Relaxed surfaces of CaYMg6 (P4/mmm)

Miller indices refer to the conventional cell with roughly a = 5.2 Å, c = 7.4 Å. A slab's termination, or an adsorbate's site, needn't be the most stable one. Unless it was free, the lattice is the bulk crystal's, which may come from another functional.

A (001) slab (2 Ca, 12 Mg and 2 Y atoms), relaxed in r2SCAN with the first 8 atoms held:
16
Lattice="5.2007 0 0 0 5.2007 0 0 0 28.2653" pbc="T T F"
Mg 0 0 11.357
Y 2.6 2.6 11.357
Mg 2.6 0 13.201
Mg 0 2.6 13.201
Ca 0 0 15.064
Mg 2.6 2.6 15.064
Mg 2.6 0 16.926
Mg 0 2.6 16.926
Ca 0 0 7.298
Mg 2.6 2.6 7.846
Mg 2.6 0 9.474
Mg 0 2.6 9.474
Y 2.6 2.6 18.73
Mg 0 0 18.782
Mg 2.6 0 20.659
Mg 0 2.6 20.659

A (100) slab (3 Ca, 18 Mg and 3 Y atoms), relaxed in r2SCAN with the first 8 atoms held:
24
Lattice="5.2007 0 0 0 7.4139 0 0 0 28.3017" pbc="T T F"
Ca 0 0 12.851
Mg 2.6 1.862 12.851
Mg 0 3.707 12.851
Mg 2.6 5.551 12.851
Mg 2.6 0 15.451
Mg 0 1.862 15.451
Y 2.6 3.707 15.451
Mg 0 5.551 15.451
Ca 0 0 7.229
Mg 2.6 1.955 7.691
Mg 2.6 5.459 7.691
Mg 0 3.707 7.868
Mg 0 1.758 10.144
Mg 0 5.656 10.144
Mg 2.6 0 10.261
Y 2.6 3.707 10.289
Mg 2.6 1.857 18.012
Mg 2.6 5.557 18.012
Ca 0 0 18.144
Mg 0 3.707 18.08
Mg 2.6 0 20.533
Y 2.6 3.707 20.584
Mg 0 1.82 20.826
Mg 0 5.594 20.826

A (112) slab (4 Ca, 24 Mg and 4 Y atoms), relaxed in r2SCAN with the first 16 atoms held:
32
Lattice="7.3549 0 0 0 10.4432 0 0 0 23.1448" pbc="T T F"
Mg 1.839 0.056 10.261
Mg 5.516 0.056 10.261
Mg 0 2.673 10.267
Ca 3.677 2.673 10.267
Mg 1.839 5.291 10.273
Mg 5.516 5.291 10.273
Mg 0 7.895 10.267
Y 3.677 7.895 10.267
Ca 0 0.083 12.878
Mg 3.677 0.083 12.878
Mg 1.839 2.701 12.884
Mg 5.516 2.701 12.884
Y 0 5.305 12.878
Mg 3.677 5.305 12.878
Mg 1.839 7.909 12.871
Mg 5.516 7.909 12.871
Mg 1.985 2.609 7.536
Mg 5.37 2.609 7.536
Ca 0 5.203 7.452
Mg 1.865 7.891 7.643
Mg 5.49 7.891 7.643
Y 0 0.074 7.687
Mg 3.677 10.442 7.792
Mg 3.677 5.293 7.865
Mg 0 7.907 15.28
Mg 0 2.758 15.353
Y 3.677 2.683 15.458
Mg 1.812 5.309 15.502
Mg 5.543 5.309 15.502
Mg 1.692 0.148 15.609
Mg 5.663 0.148 15.609
Ca 3.677 7.997 15.693

A (113) slab (10 Ca, 60 Mg and 10 Y atoms), relaxed in r2SCAN with the first 28 atoms held:
80
Lattice="7.3549 0 0 0 26.5841 0 0 0 25.5558" pbc="T T F"
Mg 1.839 4.623 11.232
Mg 5.516 4.623 11.232
Mg 1.839 17.915 11.232
Mg 5.516 17.915 11.232
Mg 0 7.188 11.752
Ca 3.677 7.188 11.752
Ca 0 20.48 11.752
Mg 3.677 20.48 11.752
Mg 1.839 9.752 12.273
Mg 5.516 9.752 12.273
Mg 1.839 23.044 12.273
Mg 5.516 23.044 12.273
Mg 0 12.307 12.778
Y 3.677 12.307 12.778
Y 0 25.599 12.778
Mg 3.677 25.599 12.778
Mg 1.839 1.57 13.283
Mg 5.516 1.57 13.283
Mg 1.839 14.862 13.283
Mg 5.516 14.862 13.283
Ca 0 4.135 13.803
Mg 3.677 4.135 13.803
Mg 0 17.427 13.803
Ca 3.677 17.427 13.803
Mg 1.839 6.7 14.324
Mg 5.516 6.7 14.324
Mg 1.839 19.992 14.324
Mg 5.516 19.992 14.324
Ca 0 26.031 7.458
Mg 3.677 0.112 7.938
Mg 1.639 2.413 8.157
Mg 5.716 2.413 8.157
Mg 1.994 15.545 8.243
Mg 5.361 15.545 8.243
Y 0 5.149 8.705
Y 3.677 18.282 8.67
Mg 3.677 4.959 8.776
Mg 0 18.132 8.755
Mg 1.987 7.662 9.043
Mg 5.368 7.662 9.043
Mg 1.711 20.833 9.042
Mg 5.644 20.833 9.042
Ca 3.677 23.513 9.363
Ca 0 10.272 9.516
Mg 0 23.493 9.85
Mg 3.677 10.241 9.902
Mg 1.949 12.913 10.121
Mg 5.406 12.913 10.121
Mg 1.788 26.101 10.237
Mg 5.567 26.101 10.237
Y 3.677 2.073 10.699
Mg 0 2.077 10.805
Y 0 15.367 10.76
Mg 3.677 15.408 10.849
Mg 3.677 9.207 14.707
Y 0 9.248 14.796
Mg 0 22.538 14.751
Y 3.677 22.541 14.857
Mg 1.788 25.098 15.319
Mg 5.567 25.098 15.319
Mg 1.949 11.702 15.435
Mg 5.406 11.702 15.435
Mg 0 1.122 15.706
Mg 3.677 14.374 15.653
Ca 0 14.343 16.04
Ca 3.677 1.102 16.193
Mg 1.711 3.781 16.514
Mg 5.644 3.781 16.514
Mg 1.987 16.952 16.513
Mg 5.368 16.952 16.513
Mg 0 6.483 16.801
Mg 3.677 19.656 16.78
Y 3.677 6.333 16.886
Y 0 19.466 16.851
Mg 1.994 9.07 17.313
Mg 5.361 9.07 17.313
Mg 1.639 22.201 17.399
Mg 5.716 22.201 17.399
Mg 3.677 24.503 17.618
Ca 0 25.168 18.097
